Relaxed structures from a DFT study of Rh-Si divacancy in RhSi (P213)

They can include metastable forms and reference structures, such as a clean host or a free molecule. Learned potentials proposed many of the starting structures, and made any amorphous part.

A periodic cell (63 Rh and 63 Si atoms), relaxed in r2SCAN:
126
Lattice="9.3657 9.3657 0 9.3657 0 9.3657 9.3657 -9.3657 0" pbc="T T T"
Rh 10.046 -4.02 0.644
Rh 10.06 -8.666 0.676
Rh 5.409 -3.973 0.721
Rh 14.692 -4.015 0.73
Si 6.294 -1.611 0.744
Si 15.637 -1.599 0.746
Rh 5.397 0.703 0.695
Rh 10.068 0.706 0.707
Rh 14.776 0.718 0.712
Si 10.963 3.079 0.738
Si 15.662 3.09 0.747
Rh 10.068 5.387 0.697
Si 10.974 7.775 0.73
Si 10.974 -6.299 0.773
Si 10.922 -1.67 0.82
Si 6.269 3.08 0.754
Rh 8.655 -6.318 1.633
Rh 3.967 -1.642 1.623
Rh 8.642 -1.625 1.619
Rh 13.347 -1.621 1.623
Si 3.078 0.748 1.564
Si 7.768 0.734 1.608
Si 12.459 0.744 1.601
Si 17.145 0.754 1.614
Rh 8.654 3.045 1.642
Rh 13.339 3.057 1.629
Si 7.755 5.425 1.604
Si 12.446 5.415 1.587
Si 7.843 -3.902 1.667
Si 12.348 -3.904 1.671
Rh 18.067 -1.629 1.664
Rh 13.351 -6.416 1.758
Rh 6.322 -0.707 3.047
Rh 11.028 -0.654 3.02
Rh 15.693 -0.706 3.047
Rh 20.45 -0.584 3.042
Rh 11.016 -5.479 3.064
Rh 15.698 -5.375 3.055
Si 14.764 -3.094 3.092
Si 5.457 1.606 3.092
Si 10.109 1.595 3.088
Si 14.806 1.613 3.084
Si 19.516 1.663 3.14
Rh 10.992 3.969 3.051
Rh 15.688 3.979 3.053
Si 10.099 6.271 3.08
Si 14.79 6.281 3.084
Si 8.692 -0.827 3.904
Si 13.309 -0.747 3.939
Si 18.002 -0.715 3.94
Si 13.312 3.939 3.942
Si 18.046 4.036 3.911
Si 13.3 8.587 3.943
Si 13.216 -5.439 3.991
Rh 7.67 -3.025 4.014
Rh 12.469 -3.04 3.977
Rh 17.097 -3.041 3.976
Rh 7.734 1.61 4
Rh 12.434 1.649 3.983
Rh 17.116 1.663 3.981
Si 8.62 3.938 3.951
Rh 12.39 6.319 3.96
Rh 14.633 -8.665 5.304
Si 10.914 -1.675 5.323
Si 15.622 -6.294 5.398
Rh 10.068 -4.003 5.45
Rh 14.765 -3.98 5.411
Rh 19.437 -3.967 5.394
Si 15.654 -1.597 5.423
Si 20.355 -1.572 5.421
Rh 10.078 0.703 5.388
Rh 14.774 0.713 5.387
Rh 19.489 0.73 5.358
Si 10.963 3.073 5.42
Si 15.672 3.093 5.429
Si 20.382 3.05 5.355
Rh 14.724 5.375 5.397
Si 15.631 7.771 5.423
Si 21.753 0.796 6.247
Rh 13.321 -6.352 6.27
Rh 18.012 -6.313 6.308
Si 12.423 -3.924 6.252
Si 17.128 -3.937 6.287
Rh 8.65 -1.635 6.322
Rh 13.357 -1.634 6.313
Rh 18.038 -1.608 6.303
Rh 22.695 -1.649 6.33
Si 7.782 0.726 6.28
Si 12.451 0.724 6.269
Si 17.133 0.746 6.281
Rh 13.351 3.038 6.325
Rh 18.047 3.027 6.339
Si 12.436 5.424 6.29
Si 17.145 5.416 6.287
Rh 15.662 -5.408 7.726
Rh 20.377 -5.409 7.709
Rh 11.006 -0.722 7.7
Rh 15.686 -0.715 7.737
Rh 20.363 -0.708 7.749
Rh 25.031 -0.681 7.699
Si 10.111 1.594 7.747
Rh 15.689 3.987 7.737
Rh 20.399 3.958 7.734
Si 19.474 6.272 7.745
Si 14.786 -3.091 7.766
Si 19.476 -3.079 7.764
Si 14.804 1.602 7.761
Si 19.481 1.606 7.777
Si 24.141 1.597 7.754
Si 14.769 6.278 7.782
Rh 17.096 -7.737 8.644
Si 17.984 -5.433 8.616
Rh 17.098 -3.05 8.647
Si 13.303 -0.742 8.616
Si 17.997 -0.744 8.629
Si 22.661 -0.734 8.629
Si 13.295 3.945 8.63
Si 17.996 3.942 8.624
Si 22.683 3.942 8.629
Si 17.991 8.624 8.612
Rh 12.417 -3.053 8.655
Rh 21.769 -3.049 8.668
Rh 12.419 1.646 8.659
Rh 17.097 1.636 8.665
Rh 21.79 1.631 8.662
Rh 17.067 6.337 8.689

A periodic cell (63 Rh and 63 Si atoms), relaxed in r2SCAN:
126
Lattice="9.3657 9.3657 0 9.3657 0 9.3657 9.3657 -9.3657 0" pbc="T T T"
Rh 10.022 -8.708 0.646
Rh 14.678 -4.092 0.702
Rh 5.394 -3.975 0.709
Rh 10.062 -3.974 0.709
Si 6.272 -1.594 0.741
Si 10.964 -1.609 0.744
Si 15.668 -1.581 0.748
Rh 10.076 0.716 0.708
Rh 14.769 0.711 0.721
Si 10.967 3.086 0.725
Si 15.654 3.079 0.748
Rh 10.073 5.387 0.695
Si 10.898 -6.358 0.829
Rh 5.308 0.757 0.752
Si 6.225 3.019 0.799
Si 10.977 7.775 0.754
Rh 8.646 -6.297 1.635
Si 7.766 -3.939 1.612
Si 12.467 -3.907 1.606
Rh 3.98 -1.652 1.64
Rh 8.653 -1.626 1.637
Rh 13.365 -1.635 1.621
Rh 18.02 -1.643 1.63
Si 7.761 0.746 1.612
Si 12.452 0.744 1.595
Rh 8.658 3.053 1.639
Rh 13.333 3.055 1.623
Si 7.757 5.419 1.598
Si 12.445 5.42 1.596
Si 3.024 0.831 1.705
Si 17.199 0.784 1.67
Rh 11.148 -5.334 2.938
Rh 15.649 -5.396 3.012
Rh 20.376 -0.765 3.044
Rh 6.311 -0.686 3.031
Rh 11.005 -0.703 3.039
Si 5.347 1.671 3.027
Rh 15.68 3.98 3.049
Si 10.118 -3.088 3.075
Si 14.782 -3.091 3.082
Rh 15.688 -0.708 3.054
Si 10.099 1.605 3.082
Si 14.79 1.597 3.083
Rh 10.991 3.976 3.05
Si 10.113 6.295 3.083
Si 14.795 6.29 3.09
Rh 12.476 -7.682 3.947
Si 13.367 -5.478 3.894
Si 8.612 -0.734 3.941
Si 13.324 -0.738 3.942
Si 18.053 -0.639 3.897
Si 13.312 3.943 3.934
Si 18.05 3.866 3.903
Si 8.625 3.96 3.943
Si 13.279 8.641 3.933
Rh 7.735 -3.047 3.981
Rh 12.426 -3.007 4.006
Rh 17.102 -3.042 3.966
Rh 12.418 1.633 3.967
Rh 7.71 1.658 3.972
Rh 17.036 1.663 4.008
Rh 12.431 6.297 3.983
Rh 10.077 -4.012 5.345
Si 20.293 3.021 5.307
Rh 14.752 -8.669 5.384
Si 15.648 -6.29 5.433
Rh 14.772 -3.982 5.389
Rh 19.445 -3.962 5.4
Si 10.968 -1.604 5.423
Si 15.666 -1.591 5.429
Si 20.328 -1.568 5.41
Rh 10.061 0.708 5.379
Rh 14.737 0.695 5.412
Rh 19.443 0.703 5.442
Si 10.955 3.083 5.417
Si 15.641 3.077 5.432
Rh 14.761 5.386 5.399
Si 15.651 7.771 5.414
Rh 13.357 -6.328 6.317
Rh 18.021 -6.314 6.313
Si 12.453 -3.972 6.263
Si 17.132 -3.935 6.277
Rh 8.674 -1.649 6.33
Rh 13.362 -1.647 6.336
Rh 18.013 -1.624 6.325
Rh 22.706 -1.63 6.312
Si 7.755 0.745 6.28
Si 12.445 0.737 6.272
Si 17.137 0.74 6.288
Si 21.791 0.747 6.252
Rh 13.324 3.031 6.314
Rh 18.019 3.045 6.32
Si 12.448 5.423 6.288
Si 17.14 5.407 6.273
Rh 15.685 -5.389 7.737
Rh 20.364 -5.401 7.729
Rh 11.046 -0.679 7.708
Rh 25.049 -0.709 7.733
Rh 15.687 3.963 7.723
Rh 20.359 3.958 7.7
Si 19.477 6.264 7.749
Si 14.792 -3.083 7.773
Si 19.473 -3.081 7.764
Rh 15.667 -0.684 7.77
Rh 20.368 -0.733 7.758
Si 10.111 1.608 7.774
Si 14.765 1.621 7.809
Si 19.477 1.591 7.751
Si 24.154 1.593 7.762
Si 14.784 6.272 7.769
Si 17.999 -5.429 8.632
Rh 12.404 -3.059 8.649
Si 17.985 -0.739 8.633
Si 22.682 -0.735 8.616
Si 13.306 3.928 8.6
Si 17.983 3.933 8.628
Si 22.665 3.942 8.615
Si 17.987 8.617 8.619
Rh 17.09 -7.719 8.662
Rh 17.103 -3.052 8.658
Rh 21.795 -3.052 8.654
Si 13.294 -0.73 8.655
Rh 17.092 1.629 8.681
Rh 21.785 1.625 8.65
Rh 17.061 6.304 8.676
Rh 12.395 1.722 8.78

A periodic cell (63 Rh and 63 Si atoms), relaxed in r2SCAN:
126
Lattice="9.3657 9.3657 0 9.3657 0 9.3657 9.3657 -9.3657 0" pbc="T T T"
Rh 10.03 -4.002 0.639
Rh 10.057 -8.687 0.704
Rh 14.628 -4.094 0.721
Rh 5.404 -3.975 0.721
Si 6.289 -1.605 0.742
Si 15.645 -1.592 0.748
Rh 10.071 0.713 0.705
Rh 14.771 0.724 0.721
Rh 5.349 0.754 0.73
Si 10.964 3.082 0.74
Rh 10.071 5.402 0.704
Si 10.978 7.772 0.736
Si 10.939 -6.28 0.759
Si 10.917 -1.663 0.81
Si 6.226 3.033 0.792
Si 15.663 3.09 0.753
Rh 8.66 -6.308 1.641
Rh 3.978 -1.636 1.629
Rh 8.644 -1.614 1.619
Rh 13.366 -1.628 1.622
Rh 18.02 -1.641 1.642
Si 7.777 0.741 1.617
Si 12.457 0.749 1.6
Si 17.137 0.751 1.614
Rh 8.652 3.057 1.641
Rh 13.337 3.058 1.629
Si 7.736 5.409 1.599
Si 12.449 5.421 1.595
Si 7.831 -3.887 1.665
Si 12.334 -3.847 1.663
Si 3.129 0.774 1.661
Rh 11.109 -5.444 2.975
Rh 15.624 -5.417 3.017
Rh 6.316 -0.683 3.024
Rh 11.038 -0.65 3.011
Si 5.361 1.659 3.026
Si 14.753 -3.113 3.081
Rh 15.693 -0.704 3.055
Rh 20.369 -0.717 3.055
Si 10.102 1.598 3.087
Si 14.809 1.617 3.09
Si 19.505 1.62 3.064
Rh 10.993 3.972 3.051
Rh 15.691 3.98 3.057
Si 10.102 6.28 3.08
Si 14.793 6.282 3.085
Rh 12.452 -7.72 3.941
Si 13.335 -5.462 3.902
Si 8.68 -0.805 3.898
Si 13.314 -0.755 3.943
Si 17.99 -0.731 3.944
Si 8.618 3.944 3.943
Si 13.316 3.941 3.939
Si 18.061 4.047 3.893
Si 13.321 8.614 3.937
Rh 17.076 -3.072 3.963
Rh 7.667 -3.007 4.011
Rh 12.476 -3.039 3.993
Rh 7.719 1.647 3.979
Rh 12.432 1.649 3.984
Rh 17.127 1.664 3.975
Rh 12.416 6.311 3.971
Si 10.919 -1.665 5.321
Rh 14.746 -8.661 5.383
Si 15.645 -6.3 5.434
Rh 10.07 -3.993 5.429
Rh 14.777 -3.998 5.416
Rh 19.436 -3.965 5.394
Si 15.652 -1.601 5.426
Si 20.334 -1.596 5.426
Rh 10.065 0.695 5.375
Rh 14.773 0.71 5.388
Rh 19.464 0.718 5.378
Si 10.953 3.067 5.412
Si 15.67 3.083 5.427
Si 20.337 3.118 5.386
Rh 14.727 5.366 5.405
Si 15.642 7.774 5.427
Si 12.435 -3.95 6.247
Rh 13.336 -6.325 6.319
Rh 18.018 -6.322 6.312
Si 17.128 -3.944 6.287
Rh 8.659 -1.644 6.342
Rh 13.362 -1.639 6.32
Rh 18.011 -1.618 6.303
Rh 22.703 -1.633 6.313
Si 7.763 0.724 6.27
Si 12.45 0.714 6.256
Si 21.807 0.737 6.288
Si 17.136 0.752 6.28
Rh 13.344 3.008 6.333
Rh 18.039 3.044 6.333
Si 12.445 5.422 6.292
Si 17.14 5.422 6.282
Rh 15.679 -5.404 7.748
Rh 20.373 -5.411 7.695
Rh 11.029 -0.686 7.707
Rh 20.357 -0.723 7.745
Rh 25.035 -0.708 7.739
Rh 15.695 3.979 7.727
Si 14.788 -3.088 7.772
Si 19.469 -3.08 7.759
Rh 15.675 -0.688 7.755
Si 10.113 1.59 7.762
Si 14.786 1.621 7.794
Si 19.481 1.599 7.764
Si 24.156 1.595 7.765
Rh 20.371 3.96 7.751
Si 14.765 6.268 7.787
Si 19.478 6.277 7.755
Si 17.991 -5.435 8.617
Rh 17.092 -3.043 8.648
Si 13.301 -0.732 8.628
Si 17.991 -0.743 8.634
Si 22.67 -0.742 8.629
Si 13.298 3.933 8.604
Si 17.981 3.939 8.641
Si 22.674 3.943 8.63
Si 17.988 8.619 8.623
Rh 17.102 -7.739 8.654
Rh 12.417 -3.052 8.651
Rh 21.774 -3.04 8.659
Rh 17.101 1.63 8.675
Rh 21.791 1.619 8.657
Rh 17.047 6.313 8.699
Rh 12.4 1.71 8.781

A periodic cell (63 Rh and 63 Si atoms), relaxed in r2SCAN:
126
Lattice="9.3657 9.3657 0 9.3657 0 9.3657 9.3657 -9.3657 0" pbc="T T T"
Rh 10.066 -8.713 0.688
Rh 14.624 -4.133 0.702
Rh 5.403 -3.973 0.714
Rh 10.075 -3.919 0.698
Si 6.284 -1.6 0.738
Si 10.958 -1.617 0.745
Si 15.632 -1.604 0.747
Rh 10.081 0.708 0.709
Rh 14.75 0.702 0.717
Rh 5.352 0.752 0.737
Si 10.969 3.081 0.738
Rh 10.07 5.396 0.705
Si 10.981 7.774 0.747
Si 6.238 3.019 0.791
Si 15.667 3.08 0.753
Rh 8.614 -6.316 1.65
Si 7.798 -3.954 1.595
Si 12.367 -4 1.568
Rh 13.346 -1.675 1.626
Rh 3.981 -1.635 1.633
Rh 8.643 -1.617 1.645
Si 7.769 0.742 1.61
Si 12.45 0.73 1.602
Si 17.145 0.751 1.608
Si 3.076 0.852 1.594
Rh 8.658 3.048 1.64
Rh 13.34 3.051 1.627
Si 7.744 5.407 1.603
Si 12.453 5.42 1.597
Rh 18.016 -1.65 1.652
Rh 15.638 -5.406 3.015
Rh 6.309 -0.69 3.039
Rh 11 -0.712 3.046
Rh 15.673 -0.719 3.046
Rh 20.377 -0.711 3.048
Si 5.362 1.666 3.015
Si 19.559 1.691 2.958
Rh 11.066 -5.348 3.112
Si 10.111 -3.11 3.071
Si 14.744 -3.12 3.08
Si 10.102 1.595 3.089
Si 14.791 1.597 3.082
Rh 10.996 3.97 3.051
Rh 15.67 3.981 3.067
Si 10.108 6.286 3.078
Si 14.796 6.288 3.083
Rh 12.459 -7.701 3.908
Si 13.345 -5.467 3.906
Si 13.314 -0.752 3.937
Si 8.614 -0.73 3.948
Si 17.991 -0.723 3.931
Si 8.622 3.945 3.948
Si 13.31 3.937 3.942
Si 18.012 3.936 3.915
Si 13.311 8.63 3.924
Rh 17.069 -3.068 3.971
Rh 7.73 -3.046 3.976
Rh 12.412 -3.026 4.019
Rh 12.419 1.621 3.967
Rh 17.086 1.638 3.976
Rh 7.713 1.655 3.975
Rh 12.42 6.307 3.967
Rh 19.464 0.741 5.335
Rh 14.742 -8.652 5.379
Si 15.656 -6.294 5.449
Rh 10.054 -3.961 5.411
Rh 14.764 -3.994 5.409
Rh 19.427 -3.959 5.378
Si 10.954 -1.599 5.43
Si 15.649 -1.602 5.426
Si 20.332 -1.583 5.403
Rh 10.063 0.713 5.392
Rh 14.755 0.703 5.393
Si 10.955 3.078 5.418
Si 15.651 3.08 5.427
Si 20.342 3.097 5.401
Rh 14.754 5.394 5.399
Si 15.645 7.777 5.417
Rh 13.344 -6.326 6.327
Rh 18.03 -6.322 6.328
Si 12.452 -3.953 6.287
Si 17.14 -3.949 6.298
Rh 8.647 -1.633 6.337
Rh 13.352 -1.633 6.332
Rh 18.02 -1.614 6.295
Rh 22.701 -1.623 6.297
Si 7.76 0.747 6.29
Si 12.441 0.735 6.277
Si 17.14 0.741 6.271
Si 21.802 0.748 6.267
Rh 13.338 3.03 6.309
Rh 18.029 3.044 6.316
Si 12.451 5.429 6.279
Si 17.121 5.426 6.292
Rh 20.399 -5.37 7.676
Rh 11.011 -0.695 7.727
Rh 20.352 -0.701 7.719
Rh 25.032 -0.712 7.734
Rh 15.693 3.972 7.724
Rh 20.361 3.968 7.737
Rh 15.708 -5.398 7.755
Si 14.801 -3.088 7.773
Si 19.469 -3.084 7.765
Rh 15.678 -0.692 7.75
Si 14.778 1.616 7.786
Si 19.475 1.6 7.753
Si 24.163 1.597 7.767
Si 14.762 6.261 7.78
Si 19.471 6.286 7.774
Si 10.157 1.666 7.852
Rh 21.783 -3.026 8.637
Si 13.306 -0.728 8.636
Si 17.991 -0.74 8.625
Si 22.674 -0.743 8.613
Si 17.976 3.934 8.637
Si 22.684 3.939 8.629
Si 17.984 8.624 8.633
Rh 17.097 -7.745 8.662
Si 18.094 -5.475 8.689
Rh 12.421 -3.057 8.656
Rh 17.108 -3.04 8.651
Rh 12.448 1.635 8.668
Rh 17.105 1.625 8.665
Rh 21.784 1.625 8.655
Si 13.231 3.873 8.655
Rh 17.046 6.311 8.701

A periodic cell (63 Rh and 63 Si atoms), relaxed in r2SCAN:
126
Lattice="9.3657 9.3657 0 9.3657 0 9.3657 9.3657 -9.3657 0" pbc="T T T"
Rh 10.051 -8.678 0.716
Si 10.932 -6.292 0.749
Rh 14.685 -4.144 0.702
Rh 5.402 -3.962 0.709
Rh 10.079 -3.991 0.697
Si 10.965 -1.598 0.742
Si 15.656 -1.598 0.743
Rh 5.309 0.714 0.701
Rh 10.13 0.699 0.705
Rh 14.757 0.71 0.718
Si 10.935 3.067 0.747
Si 15.64 3.085 0.744
Rh 10.087 5.414 0.696
Si 10.982 7.773 0.749
Si 6.346 -1.524 0.782
Si 6.339 2.926 0.839
Si 7.757 -3.93 1.603
Si 12.473 -3.927 1.602
Rh 13.376 -1.651 1.62
Rh 3.982 -1.64 1.636
Rh 18.018 -1.644 1.644
Si 12.434 0.745 1.593
Si 17.128 0.739 1.615
Rh 8.666 3.104 1.65
Rh 13.331 3.056 1.627
Si 7.757 5.394 1.6
Si 12.447 5.422 1.592
Rh 8.658 -6.305 1.66
Rh 8.685 -1.691 1.673
Si 3.137 0.787 1.656
Rh 11.118 -5.389 2.966
Rh 15.634 -5.417 3.022
Rh 11.013 -0.721 3.043
Si 9.997 1.549 3.021
Si 5.419 1.61 2.981
Si 10.124 -3.092 3.075
Si 14.771 -3.124 3.073
Rh 6.296 -0.7 3.052
Rh 15.68 -0.715 3.055
Rh 20.372 -0.715 3.059
Si 14.777 1.599 3.085
Si 19.502 1.607 3.064
Rh 10.993 3.988 3.05
Rh 15.672 3.966 3.054
Si 10.103 6.281 3.085
Si 14.797 6.295 3.078
Rh 12.451 -7.697 3.919
Si 13.376 -5.486 3.892
Si 8.568 -0.668 3.866
Si 13.309 -0.743 3.937
Si 8.62 3.941 3.938
Si 13.295 3.933 3.938
Si 17.973 3.947 3.949
Si 13.322 8.618 3.935
Rh 17.081 -3.063 3.977
Rh 7.716 -3.039 3.987
Rh 12.431 -3.045 3.985
Si 17.991 -0.746 3.956
Rh 12.387 1.627 3.953
Rh 17.103 1.625 3.977
Rh 7.667 1.677 4.039
Rh 12.416 6.316 3.973
Rh 10.086 -3.994 5.349
Rh 14.728 -8.67 5.385
Si 15.641 -6.286 5.443
Rh 14.766 -3.977 5.41
Rh 19.433 -3.956 5.4
Si 10.96 -1.593 5.41
Si 15.651 -1.6 5.436
Si 20.331 -1.597 5.434
Rh 10.052 0.7 5.371
Rh 14.749 0.708 5.387
Rh 19.465 0.72 5.377
Si 10.942 3.075 5.399
Si 15.644 3.069 5.419
Si 20.351 3.085 5.407
Rh 14.744 5.38 5.383
Si 15.654 7.773 5.415
Rh 13.338 -6.316 6.311
Rh 18.033 -6.31 6.336
Si 12.454 -3.954 6.273
Si 17.133 -3.931 6.298
Rh 8.68 -1.647 6.335
Rh 13.334 -1.629 6.311
Rh 18.015 -1.605 6.335
Rh 22.713 -1.64 6.317
Si 7.761 0.737 6.28
Si 12.431 0.733 6.251
Si 17.135 0.747 6.296
Si 21.806 0.744 6.286
Rh 13.324 3.014 6.311
Rh 18.043 3.06 6.295
Si 12.449 5.422 6.283
Si 17.138 5.422 6.28
Rh 15.677 -5.395 7.743
Rh 20.37 -5.387 7.71
Rh 11.024 -0.665 7.736
Rh 15.663 -0.699 7.746
Rh 20.374 -0.712 7.737
Rh 25.05 -0.708 7.732
Rh 15.706 3.972 7.692
Rh 20.355 3.974 7.734
Si 14.796 -3.067 7.777
Si 19.47 -3.064 7.772
Si 10.105 1.607 7.771
Si 14.793 1.619 7.796
Si 19.461 1.593 7.793
Si 24.154 1.595 7.761
Si 14.782 6.258 7.774
Si 19.474 6.282 7.765
Si 17.991 -5.418 8.628
Rh 12.42 -3.05 8.642
Si 13.3 -0.735 8.629
Si 22.68 -0.739 8.617
Rh 17.101 1.634 8.599
Rh 21.799 1.641 8.641
Si 13.327 3.916 8.59
Si 22.671 3.947 8.628
Si 17.988 8.618 8.629
Rh 17.094 -7.728 8.669
Rh 17.102 -3.044 8.658
Rh 21.798 -3.05 8.66
Si 17.943 -0.682 8.729
Si 17.977 3.905 8.653
Rh 17.056 6.308 8.691
Rh 12.387 1.728 8.771

A periodic cell (63 Rh and 63 Si atoms), relaxed in r2SCAN:
126
Lattice="9.3657 9.3657 0 9.3657 0 9.3657 9.3657 -9.3657 0" pbc="T T T"
Rh 10.011 -8.693 0.688
Rh 14.67 -4.093 0.696
Rh 5.405 -3.985 0.7
Rh 10.081 -3.994 0.711
Si 6.276 -1.59 0.74
Si 10.965 -1.612 0.741
Si 15.655 -1.591 0.745
Rh 5.409 0.734 0.735
Rh 10.074 0.712 0.716
Rh 14.76 0.713 0.717
Si 10.961 3.088 0.74
Si 15.653 3.084 0.744
Rh 10.076 5.405 0.705
Si 10.991 -6.387 0.779
Si 6.189 3.008 0.802
Si 11.028 7.835 0.787
Si 7.773 -3.943 1.602
Si 12.459 -3.917 1.605
Rh 8.665 -1.636 1.635
Rh 13.359 -1.637 1.622
Rh 18.022 -1.643 1.645
Si 7.755 0.748 1.604
Si 12.446 0.744 1.603
Si 17.133 0.746 1.612
Rh 8.651 3.054 1.637
Rh 13.333 3.057 1.63
Si 7.748 5.408 1.595
Si 12.443 5.429 1.596
Rh 8.67 -6.308 1.656
Rh 3.999 -1.686 1.668
Rh 11.139 -5.395 2.954
Rh 15.635 -5.401 3.014
Rh 6.322 -0.698 3.036
Rh 11.006 -0.709 3.043
Si 5.266 1.644 2.973
Si 19.575 1.567 3.011
Si 10.123 -3.097 3.069
Si 14.764 -3.108 3.079
Rh 15.677 -0.717 3.057
Rh 20.359 -0.716 3.069
Si 10.09 1.601 3.085
Si 14.791 1.6 3.086
Rh 10.99 3.972 3.052
Rh 15.676 3.97 3.054
Si 10.109 6.289 3.079
Si 14.799 6.289 3.084
Si 13.364 -5.502 3.893
Si 8.61 -0.731 3.94
Si 17.995 -0.737 3.938
Si 8.614 3.944 3.941
Si 13.303 3.95 3.937
Si 17.998 3.935 3.935
Si 13.28 8.694 3.865
Rh 12.403 -7.696 4.046
Rh 7.739 -3.052 3.969
Rh 17.083 -3.064 3.967
Rh 12.419 -3.024 3.997
Si 13.316 -0.742 3.954
Rh 12.416 1.625 3.97
Rh 17.109 1.635 3.965
Rh 7.695 1.653 3.962
Rh 12.409 6.318 3.981
Rh 14.743 -8.659 5.379
Si 15.637 -6.293 5.421
Rh 10.085 -4.001 5.354
Rh 14.751 -3.977 5.397
Rh 19.44 -3.967 5.393
Si 10.97 -1.598 5.432
Si 15.643 -1.603 5.437
Si 20.34 -1.594 5.419
Rh 10.06 0.704 5.378
Rh 14.762 0.711 5.397
Rh 19.439 0.703 5.385
Si 10.956 3.079 5.413
Si 15.652 3.075 5.418
Si 20.343 3.087 5.424
Rh 14.762 5.399 5.387
Si 15.643 7.779 5.403
Rh 18.022 -6.325 6.309
Si 12.454 -3.94 6.29
Si 17.13 -3.943 6.279
Rh 8.663 -1.651 6.323
Rh 13.343 -1.614 6.349
Rh 18.016 -1.628 6.309
Rh 22.713 -1.624 6.309
Si 7.745 0.743 6.265
Si 12.453 0.745 6.289
Si 17.129 0.746 6.285
Si 21.815 0.735 6.289
Rh 13.341 3.052 6.289
Rh 18.029 3.052 6.303
Si 12.456 5.426 6.283
Si 17.134 5.42 6.277
Rh 13.352 -6.303 6.352
Rh 15.694 -5.379 7.729
Rh 20.364 -5.393 7.713
Rh 11.007 -0.679 7.73
Rh 15.685 -0.692 7.75
Rh 20.355 -0.72 7.742
Rh 25.047 -0.706 7.732
Rh 15.694 3.967 7.712
Rh 20.351 3.978 7.74
Si 14.79 -3.064 7.777
Si 19.47 -3.088 7.766
Si 10.111 1.604 7.773
Si 14.766 1.612 7.822
Si 19.472 1.598 7.761
Si 24.154 1.598 7.758
Si 14.781 6.272 7.765
Si 19.477 6.295 7.774
Si 18.006 -5.433 8.627
Si 17.986 -0.738 8.63
Si 22.677 -0.738 8.614
Si 13.313 3.898 8.599
Si 17.978 3.939 8.639
Si 22.667 3.955 8.633
Si 17.984 8.621 8.621
Rh 17.079 -7.715 8.654
Rh 17.113 -3.051 8.659
Rh 12.411 -3.037 8.658
Rh 21.789 -3.047 8.651
Si 13.263 -0.659 8.731
Rh 17.119 1.638 8.653
Rh 21.779 1.626 8.656
Rh 12.407 1.694 8.662
Rh 17.06 6.311 8.684

A periodic cell (63 Rh and 63 Si atoms), relaxed in r2SCAN:
126
Lattice="9.3657 9.3657 0 9.3657 0 9.3657 9.3657 -9.3657 0" pbc="T T T"
Rh 10.024 -8.681 0.696
Rh 5.391 -3.985 0.71
Rh 10.071 -4.024 0.737
Rh 14.707 -4.047 0.724
Si 10.964 -1.62 0.749
Si 15.634 -1.622 0.749
Rh 5.405 0.69 0.696
Rh 10.076 0.693 0.728
Rh 14.752 0.694 0.727
Si 10.96 3.068 0.747
Rh 10.066 5.368 0.716
Si 10.962 -6.349 0.79
Si 6.277 -1.624 0.754
Si 6.263 3.035 0.774
Si 15.635 3.074 0.757
Si 10.971 7.749 0.779
Si 7.744 -3.953 1.618
Si 12.44 -3.983 1.628
Rh 3.979 -1.653 1.589
Rh 8.665 -1.666 1.629
Rh 13.338 -1.657 1.64
Rh 17.997 -1.673 1.631
Si 7.764 0.724 1.606
Si 12.445 0.725 1.615
Si 17.121 0.725 1.623
Rh 8.644 3.027 1.641
Rh 13.329 3.041 1.643
Si 7.75 5.394 1.61
Si 12.447 5.437 1.623
Rh 8.633 -6.328 1.664
Si 3.109 0.64 1.67
Rh 13.341 -6.468 1.802
Rh 6.367 -0.694 3.039
Rh 20.297 -0.66 3.018
Rh 11.027 -5.455 3.075
Rh 15.684 -5.4 3.063
Si 10.094 -3.105 3.09
Si 14.771 -3.117 3.1
Rh 10.992 -0.731 3.065
Rh 15.671 -0.732 3.067
Si 10.1 1.583 3.098
Si 14.779 1.591 3.096
Si 19.502 1.618 3.136
Rh 10.976 3.943 3.054
Rh 15.653 3.981 3.067
Si 10.127 6.285 3.099
Si 14.719 6.367 3.145
Si 5.387 1.503 3.162
Si 18.007 -0.751 3.938
Si 13.251 -5.489 4.016
Rh 7.714 -3.063 3.991
Rh 12.402 -3.069 3.987
Rh 17.093 -3.064 3.991
Si 8.624 -0.773 3.957
Si 13.304 -0.758 3.954
Rh 7.734 1.611 4.005
Rh 12.415 1.613 3.985
Rh 17.081 1.616 3.995
Si 8.616 3.923 3.956
Si 13.29 3.94 3.955
Si 17.96 3.928 3.963
Rh 12.393 6.253 3.985
Si 20.45 -1.534 5.345
Rh 14.74 -8.645 5.4
Si 15.622 -6.315 5.419
Rh 10.068 -4.014 5.38
Rh 14.743 -3.988 5.41
Rh 19.432 -4.008 5.396
Si 10.954 -1.626 5.44
Si 15.655 -1.618 5.435
Rh 10.075 0.691 5.414
Rh 14.752 0.691 5.41
Rh 19.5 0.732 5.371
Si 20.393 3 5.368
Si 10.961 3.063 5.438
Si 15.642 3.07 5.438
Rh 14.746 5.37 5.414
Si 15.556 7.795 5.369
Si 21.814 0.715 6.182
Rh 13.305 -6.375 6.283
Rh 18.015 -6.338 6.332
Si 12.433 -3.959 6.293
Si 17.137 -3.953 6.294
Rh 8.65 -1.665 6.322
Rh 13.333 -1.646 6.327
Rh 18.073 -1.629 6.294
Si 7.765 0.714 6.3
Si 12.44 0.723 6.305
Si 17.141 0.709 6.287
Rh 13.325 3.023 6.333
Rh 18.029 3.015 6.321
Si 12.435 5.418 6.284
Si 17.118 5.398 6.288
Rh 22.72 -1.661 6.381
Rh 15.658 -5.415 7.727
Rh 10.996 -0.727 7.747
Rh 15.689 -0.741 7.736
Rh 20.36 -0.716 7.746
Rh 25.047 -0.717 7.73
Rh 15.674 3.939 7.747
Rh 20.369 3.948 7.724
Rh 20.363 -5.42 7.755
Si 14.783 -3.102 7.775
Si 19.477 -3.102 7.758
Si 10.105 1.587 7.787
Si 14.795 1.581 7.777
Si 19.484 1.584 7.771
Si 24.138 1.579 7.763
Si 14.775 6.257 7.777
Si 19.46 6.252 7.766
Si 17.982 -5.444 8.637
Rh 17.113 -3.073 8.649
Si 18.005 -0.761 8.618
Si 22.661 -0.747 8.627
Si 13.295 3.905 8.639
Si 17.991 3.918 8.624
Si 22.67 3.922 8.635
Si 17.978 8.592 8.634
Rh 17.076 -7.741 8.668
Rh 12.398 -3.084 8.652
Rh 21.757 -3.077 8.684
Si 13.298 -0.769 8.652
Rh 12.416 1.618 8.71
Rh 17.111 1.608 8.658
Rh 21.775 1.619 8.671
Rh 17.071 6.285 8.668
